Relaxed crystal structures

Zr2Au2C (P-3m1), relaxed in r2SCAN:
{"group": "P-3m1", "cell": {"a": 3.384, "c": 8.864}, "sites": [["C", "1a", 0, 0, 0], ["Zr", "2d", "1/3", "2/3", 0.1407], ["Au", "2d", "2/3", "1/3", 0.3821]]}

Zr12PdC8Sb8 (R-3m), relaxed in r2SCAN:
{"group": "R-3m", "cell": {"a": 6.742, "c": 41.887}, "sites": [["Zr", "3a", 0, 0, 0], ["Zr", "9e", 0.5, 0, 0], ["Zr", "6c", 0, 0, 0.2716], ["Zr", "18h", 0.4999, 0.5001, 0.2717], ["C", "6c", 0, 0, 0.3666], ["C", "18h", 0.4995, 0.5005, 0.3669], ["Sb", "6c", 0, 0, 0.1191], ["Sb", "18h", 0.4981, 0.5019, 0.1199], ["Pd", "3b", 0, 0, 0.5]]}

Zr3HgC2Sb2 (R-3m), relaxed in r2SCAN:
{"group": "R-3m", "cell": {"a": 3.361, "c": 50.694}, "sites": [["Zr", "3a", 0, 0, 0], ["Zr", "6c", 0, 0, 0.2821], ["C", "6c", 0, 0, 0.361], ["Sb", "6c", 0, 0, 0.0991], ["Hg", "3b", 0, 0, 0.5]]}

Zr12PtC8Bi8 (R-3m), relaxed in r2SCAN:
{"group": "R-3m", "cell": {"a": 6.814, "c": 42.705}, "sites": [["Zr", "3a", 0, 0, 0], ["Zr", "9e", 0.5, 0, 0], ["Zr", "6c", 0, 0, 0.274], ["Zr", "18h", 0.5001, 0.4999, 0.2734], ["C", "6c", 0, 0, 0.3662], ["C", "18h", 0.4994, 0.5006, 0.3662], ["Bi", "6c", 0, 0, 0.1188], ["Bi", "18h", 0.5011, 0.4989, 0.12], ["Pt", "3b", 0, 0, 0.5]]}

Zr12Au4C9Bi6 (P-31m), relaxed in r2SCAN:
{"group": "P-31m", "cell": {"a": 5.805, "c": 19.721}, "sites": [["C", "1a", 0, 0, 0], ["C", "2c", "1/3", "2/3", 0], ["Zr", "6k", 0.3333, 0, 0.0665], ["C", "6k", 0.6667, 0, 0.1408], ["Zr", "2e", 0, 0, 0.1998], ["Zr", "4h", "1/3", "2/3", 0.1998], ["Bi", "6k", 0.3339, 0, 0.3305], ["Au", "1b", 0, 0, 0.5], ["Au", "3g", 0.5, 0, 0.5]]}

Zr12Au4C9Sb6 (P-31m), relaxed in r2SCAN:
{"group": "P-31m", "cell": {"a": 5.764, "c": 19.503}, "sites": [["C", "1a", 0, 0, 0], ["C", "2c", "1/3", "2/3", 0], ["Zr", "6k", 0.3333, 0, 0.0677], ["C", "6k", 0.6668, 0, 0.1425], ["Zr", "2e", 0, 0, 0.2035], ["Zr", "4h", "1/3", "2/3", 0.2033], ["Sb", "6k", 0.3359, 0, 0.3292], ["Au", "1b", 0, 0, 0.5], ["Au", "3g", 0.5, 0, 0.5]]}

Zr12Au4C9Bi6 (P31m), relaxed in r2SCAN:
{"group": "P31m", "cell": {"a": 5.846, "c": 19.579}, "sites": [["C", "1a", 0, 0, 0], ["C", "2b", "1/3", "2/3", -0.0001], ["Zr", "3c", 0.3334, 0, 0.0667], ["C", "3c", 0.6668, 0, 0.1414], ["Zr", "1a", 0, 0, 0.2004], ["Zr", "2b", "1/3", "2/3", 0.2002], ["Bi", "3c", 0.3345, 0, 0.3306], ["Bi", "3c", 0.651, 0, 0.5293], ["Au", "1a", 0, 0, 0.6348], ["Au", "3c", 0.5635, 0, 0.685], ["Zr", "1a", 0, 0, 0.7944], ["Zr", "2b", "1/3", "2/3", 0.8015], ["C", "3c", 0.3267, 0, 0.8584], ["Zr", "3c", 0.6686, 0, 0.9335]]}

Zr12Au4C9Bi6 (P-3), relaxed in r2SCAN:
{"group": "P-3", "cell": {"a": 5.826, "c": 39.073}, "sites": [["Au", "2d", "1/3", "2/3", 0.0309], ["Au", "6g", 0.8363, 0.6675, 0.0323], ["Bi", "6g", 0.6682, 0.0015, 0.1152], ["Zr", "2c", 0, 0, 0.1811], ["Zr", "2d", "1/3", "2/3", 0.1811], ["Zr", "2d", "2/3", "1/3", 0.1811], ["C", "6g", 0.3333, -0.0001, 0.2109], ["Zr", "6g", 0.6666, 0, 0.2482], ["C", "2c", 0, 0, 0.2818], ["C", "2d", "1/3", "2/3", 0.2818], ["C", "2d", "2/3", "1/3", 0.2818], ["Zr", "6g", 0.3333, 0, 0.3153], ["C", "6g", 0.6667, 0, 0.3527], ["Zr", "2c", 0, 0, 0.3824], ["Zr", "2d", "1/3", "2/3", 0.3824], ["Zr", "2d", "2/3", "1/3", 0.3824], ["Bi", "6g", 0.3333, -0.0001, 0.4475]]}

Zr12Au4C9Bi6 (P1), relaxed in r2SCAN:
{"group": "P1", "cell": {"a": 5.855, "b": 5.85, "c": 20.161, "alpha": 90.76, "beta": 90.04, "gamma": 120.11}, "sites": [["C", "1a", 0, 0, 0], ["C", "1a", 0.3336, 0.6666, 0], ["C", "1a", 0.6665, 0.3329, 0], ["Zr", "1a", 0.3352, 0.0036, 0.0647], ["Zr", "1a", 0.0025, 0.3373, 0.0648], ["Zr", "1a", 0.6687, 0.6706, 0.0648], ["C", "1a", 0.6715, 0.0086, 0.1374], ["C", "1a", 0.0047, 0.6751, 0.1374], ["C", "1a", 0.3381, 0.3419, 0.1374], ["Zr", "1a", 0.0061, 0.0118, 0.1945], ["Zr", "1a", 0.3404, 0.6793, 0.1944], ["Zr", "1a", 0.6728, 0.3446, 0.1944], ["Bi", "1a", 0.3403, 0.0204, 0.3208], ["Bi", "1a", 0.015, 0.358, 0.3202], ["Bi", "1a", 0.6774, 0.6826, 0.3206], ["Bi", "1a", 0.7429, 0.0465, 0.487], ["Bi", "1a", 0.2444, 0.5636, 0.5586], ["Bi", "1a", 0.5854, 0.2571, 0.6096], ["Au", "1a", -0.0175, -0.119, 0.5768], ["Au", "1a", 0.6611, -0.0912, 0.6941], ["Au", "1a", 0.0241, 0.6796, 0.6987], ["Au", "1a", 0.2399, 0.3236, 0.6969], ["Zr", "1a", -0.0049, -0.013, 0.8068], ["Zr", "1a", 0.3268, 0.6551, 0.8074], ["Zr", "1a", 0.6622, 0.3238, 0.8014], ["C", "1a", 0.3328, -0.0042, 0.862], ["C", "1a", -0.0092, 0.3252, 0.8626], ["C", "1a", 0.6623, 0.6525, 0.8625], ["Zr", "1a", 0.6652, -0.0025, 0.9355], ["Zr", "1a", -0.0039, 0.6606, 0.9356], ["Zr", "1a", 0.3324, 0.3292, 0.9356]]}

Zr12Au4C9Bi6 (C2/m), relaxed in r2SCAN:
{"group": "C2/m", "cell": {"a": 5.798, "b": 10.047, "c": 19.957, "beta": 91.8}, "sites": [["Zr", "4i", 0.0196, 0, 0.6973], ["Zr", "4i", 0.3262, 0, 0.4346], ["Zr", "8j", 0.022, 0.334, 0.6974], ["Zr", "8j", 0.1737, 0.1667, 0.5656], ["Au", "4g", 0, 0.2299, 0], ["Au", "4i", 0.2997, 0, 0.1923], ["C", "2c", 0, 0, 0.5], ["C", "4h", 0, 0.3335, 0.5], ["C", "4i", 0.3473, 0, 0.6397], ["C", "8j", 0.1511, 0.1672, 0.3604], ["Bi", "4i", 0.2739, 0, 0.0425], ["Bi", "8j", 0.204, 0.1667, 0.8271]]}
